Relaxed structures: P63/m Si3N4(10-10) on P21/c Ca3WO6(10-1)

2 cells of Si3N4(10-10) on 1 of Ca3WO6(10-1), with [0001] along [010]; the film is strained by +4.9% and +0.1% in the plane and −2.1% along its normal. The learned potential PET-MAD placed the film on the substrate, for up to three pairs of terminations. DFT then relaxed up to 6 Å on each side of the interface, with the rest of the substrate held and the rest of the film rigid, and the same atoms of each slab alone.

The strained slab of P63/m Si3N4(10-10) alone (48 N and 36 Si atoms), relaxed in r2SCAN+rVV10:
84
Lattice="5.8114 0 0 0 7.9672 0 0 0 30.72" pbc="T T F"
N 0.048 0.548 6.708
N 2.954 0.548 6.708
N 0.048 3.517 6.899
N 2.954 3.517 6.899
Si 1.501 4.366 6.957
Si 4.406 4.366 6.957
N 1.501 6.018 6.986
N 4.407 6.018 6.986
Si 0.048 7.029 7.365
Si 2.954 7.029 7.365
Si 0.049 1.808 7.736
Si 2.954 1.808 7.737
N 1.501 2.047 8.695
N 4.407 2.047 8.695
N 0.049 7.035 9.129
N 2.954 7.035 9.129
Si 1.502 7.069 10.067
Si 4.407 7.069 10.067
Si 1.502 2.172 10.426
Si 4.407 2.172 10.426
N 0.049 3.057 10.851
N 2.954 3.057 10.851
N 1.501 5.556 10.977
N 4.407 5.556 10.977
N 1.502 0.54 11.085
N 4.408 0.54 11.085
Si 0.049 4.707 11.46
Si 2.954 4.707 11.46
Si 1.503 0.347 12.816
Si 4.409 0.347 12.816
N 0.049 4.517 13.184
N 2.954 4.517 13.184
N 0.051 7.46 13.299
N 2.957 7.46 13.299
N 1.498 2.002 13.427
N 4.404 2.002 13.427
Si 0.046 2.891 13.844
Si 2.951 2.891 13.844
Si 0.048 5.944 14.207
Si 2.954 5.944 14.207
N 1.501 5.944 15.15
N 4.407 5.944 15.15
N 0.047 3.088 15.568
N 2.953 3.088 15.568
Si 1.5 3.096 16.511
Si 4.406 3.096 16.511
Si 1.502 6.148 16.872
Si 4.408 6.148 16.872
N 0.049 7.037 17.29
N 2.955 7.037 17.29
N 1.501 1.579 17.421
N 4.407 1.579 17.421
N 1.501 4.522 17.536
N 4.407 4.522 17.536
Si 0.049 0.724 17.904
Si 2.954 0.724 17.904
Si 1.503 4.33 19.26
Si 4.409 4.33 19.26
N 0.05 0.533 19.634
N 2.955 0.533 19.634
N 0.05 3.487 19.754
N 2.956 3.487 19.754
N 1.502 5.987 19.857
N 4.408 5.987 19.857
Si 0.049 6.866 20.279
Si 2.955 6.866 20.279
Si 0.048 1.968 20.649
Si 2.954 1.968 20.649
N 1.501 1.999 21.59
N 4.407 1.999 21.59
N 0.049 6.991 22.012
N 2.955 6.991 22.012
Si 1.502 7.196 22.964
Si 4.408 7.196 22.964
Si 1.501 1.993 23.349
Si 4.406 1.993 23.349
N 0.048 2.989 23.747
N 2.953 2.989 23.747
Si 0.05 4.64 23.775
Si 2.956 4.64 23.775
N 1.503 5.484 23.788
N 4.409 5.484 23.788
N 1.498 0.494 24.005
N 4.403 0.494 24.005

The interface (21 Ca, 48 N, 42 O, 36 Si and 7 W atoms), relaxed in r2SCAN+rVV10:
154
Lattice="5.8114 0 0 0 7.9672 0 0 0 51.2" pbc="T T F"
O 2.366 0.065 6.611
O 1.772 3.934 6.827
O 5.519 5.628 6.803
O 5.457 2.253 7.211
Ca 3.141 6.052 7.251
Ca 0.332 7.881 7.281
Ca 3.099 1.993 7.362
W 0.107 4.007 7.603
O 4.139 4.222 8.415
O 4.166 7.488 8.848
O 0.795 4.114 9.298
O 1.391 7.254 9.313
O 2.544 1.683 9.595
Ca 5.475 5.966 10.238
W 2.931 7.864 10.239
Ca 2.905 3.918 10.262
Ca 0.385 1.935 10.543
O 3.231 6.091 10.942
O 4.498 0.533 11.255
O 4.762 3.484 11.51
O 1.89 0.329 11.855
O 1.604 3.344 12.126
O 0.311 5.707 12.404
Ca 3.253 1.875 12.951
W 0 3.916 13.043
Ca 0 7.899 13.043
Ca 2.558 5.956 13.135
O 5.5 2.125 13.682
O 4.208 4.488 13.96
O 3.922 7.502 14.232
O 1.016 4.33 14.614
O 1.302 7.344 14.885
O 2.595 1.74 15.163
Ca 5.464 5.876 15.71
Ca 2.906 3.933 15.802
W 2.906 7.916 15.802
Ca 0.348 1.99 15.894
O 3.217 6.125 16.441
O 4.51 0.521 16.72
O 4.796 3.536 16.991
O 1.89 0.363 17.373
O 1.604 3.378 17.644
O 0.311 5.741 17.922
Ca 3.253 1.909 18.469
W 0 3.95 18.561
Ca 0 7.933 18.561
Ca 2.558 5.99 18.653
O 5.5 2.159 19.2
O 4.208 4.522 19.479
O 3.922 7.536 19.75
O 1.091 4.399 20.083
O 1.303 7.452 20.369
O 2.64 1.784 20.751
Ca 5.483 6.005 21.166
Ca 0.345 1.745 21.3
Ca 2.929 3.926 21.363
W 2.909 7.949 21.377
O 3.199 6.101 21.908
O 5.161 3.743 22.128
O 4.589 0.364 22.196
O 1.829 0.305 22.869
O 0.361 5.9 23.533
O 1.808 3.77 23.816
W 5.747 4.015 23.81
Ca 2.596 6.041 24.053
Ca 5.556 0.062 24.164
O 5.435 2.295 24.409
O 4.32 4.633 24.761
O 3.518 7.683 25.405
Ca 3.298 2.722 25.451
Si 3.418 7.428 27
N 4.785 3.228 27.312
N 1.919 3.251 27.294
N 3.366 5.75 27.461
N 0.476 5.758 27.521
N 1.951 0.3 27.57
N 4.85 0.285 27.638
Si 0.497 7.433 27.694
Si 1.949 4.797 27.937
Si 4.795 4.784 27.911
Si 1.932 1.974 28.377
Si 4.832 1.965 28.391
N 0.484 1.856 29.33
N 3.375 1.885 29.337
N 1.926 4.781 29.694
N 4.83 4.788 29.684
Si 0.47 4.768 30.637
Si 3.382 4.771 30.642
Si 3.378 1.713 31.047
Si 0.475 1.712 31.053
N 1.926 0.827 31.472
N 4.832 0.827 31.467
N 0.472 6.29 31.549
N 3.378 6.284 31.563
N 0.472 3.349 31.683
N 3.38 3.349 31.687
Si 1.925 7.136 32.054
Si 4.831 7.136 32.054
Si 0.474 3.53 33.411
Si 3.38 3.53 33.411
N 1.925 7.326 33.778
N 4.831 7.326 33.778
N 1.928 4.384 33.893
N 4.833 4.384 33.893
N 0.469 1.874 34.021
N 3.375 1.874 34.021
Si 1.923 0.985 34.439
Si 4.828 0.985 34.439
Si 1.925 5.9 34.801
Si 4.831 5.9 34.801
N 0.472 5.9 35.744
N 3.378 5.9 35.744
N 1.924 0.788 36.162
N 4.83 0.788 36.162
Si 0.472 0.781 37.106
Si 3.377 0.781 37.106
Si 0.473 5.696 37.466
Si 3.379 5.696 37.466
N 1.926 4.806 37.884
N 4.832 4.806 37.884
N 0.472 2.297 38.016
N 3.378 2.297 38.016
N 0.472 7.322 38.13
N 3.378 7.322 38.13
Si 1.925 3.153 38.498
Si 4.831 3.153 38.498
Si 0.474 7.513 39.855
Si 3.38 7.513 39.855
N 1.927 3.344 40.229
N 4.832 3.344 40.229
N 1.927 0.389 40.348
N 4.833 0.389 40.348
N 0.473 5.857 40.451
N 3.379 5.857 40.451
Si 1.926 4.977 40.873
Si 4.832 4.977 40.873
Si 1.925 1.909 41.243
Si 4.831 1.909 41.243
N 0.472 1.878 42.185
N 3.378 1.878 42.185
N 1.926 4.853 42.607
N 4.832 4.853 42.607
Si 0.474 4.647 43.558
Si 3.379 4.647 43.558
Si 0.472 1.883 43.943
Si 3.377 1.883 43.943
N 1.924 0.887 44.341
N 4.83 0.887 44.341
N 0.474 6.359 44.382
N 3.38 6.359 44.382
Si 1.927 7.204 44.369
Si 4.833 7.204 44.369
N 0.469 3.383 44.6
N 3.374 3.383 44.6
